Crystal record: Ti3BC3 (P4/mmm)

Ti3BC3 was built from Sc3BC3 (P4/mmm; itself a constructed crystal) by replacing Sc by Ti.

The geometry is from PBEsol (our DFT code, 420 eV cutoff) under symmetry constraints. Values from the hybrid HSE06 (our DFT code) follow a separate relaxation.

Computing times, on virtual CPUs of a shared AMD EPYC server
Method | k-points | One run
PBEsol (our DFT code) | 11×11×5 | 18 s on 1 CPU
r2SCAN (our DFT code) | 11×11×5 | 31 s on 1 CPU
MS-B86bl (VASP) | 11×11×5 | not given
HSE06 (our DFT code) | 9×9×4 | 36 s on 2 CPUs
HISS (our DFT code) | 9×9×4 | 33 s on 2 CPUs
One run is the wall time to compute the 7-atom cell from scratch, at fixed geometry with those k-points, plus any analysis of its bands, orbitals and charges, which differs between methods.

The formation energy's elemental references include diamond-cubic C. The resistivity is only the part that phonons cause in a perfect, ordered crystal, by the Boltzmann equation with harmonic phonons and no thermal expansion. In tests, half of 74 compounds measured 1.1 to 2 times r2SCAN's value, or 1.2 to 2.1 times PBEsol's, in part from their defects. A quarter measured more, carbides often several times as much, and a few about a third less than was computed. The mean over directions is the inverse of the mean conductivity, and is near a polycrystal's value. HSE06 tends to make a metal's bands too wide and its moments too large, so a GGA is often nearer to measurement.

The crystal is tetragonal (P4/mmm). Its primitive cell in JSON:
{"lattice_angstrom": [[3.0495, 0.0, 0.0], [0.0, 3.0495, 0.0], [0.0, 0.0, 7.302]], "species": ["B", "C", "C", "C", "Ti", "Ti", "Ti"], "fractional": [[0.0, 0.0, 0.5], [0.5, 0.5, 0.0], [0.0, 0.0, 0.2952], [0.0, 0.0, 0.7048], [0.0, 0.0, 0.0], [0.5, 0.5, 0.2813], [0.5, 0.5, 0.7187]]}

Formation energy (eV/atom): PBEsol gives −0.795, HSE06 gives −0.866
Volume per atom (Å³): PBEsol gives 9.70, HSE06 gives 9.77
Resistivity from phonons at 300 K (mean over directions), in μΩ cm: PBEsol gives 37.0
Bulk modulus (GPa): PBEsol gives 231, HSE06 gives 241

It has no band gap in PBEsol, and the states at the Fermi level are mainly Ti d. It has none in HSE06 or HISS either.

At 0 K, PBEsol finds no imaginary vibration in a supercell of 224 atoms, though the machine-learned potential PET-OMAD-S finds it unstable, with imaginary vibration in a supercell of 28 atoms (down to 110i cm⁻¹).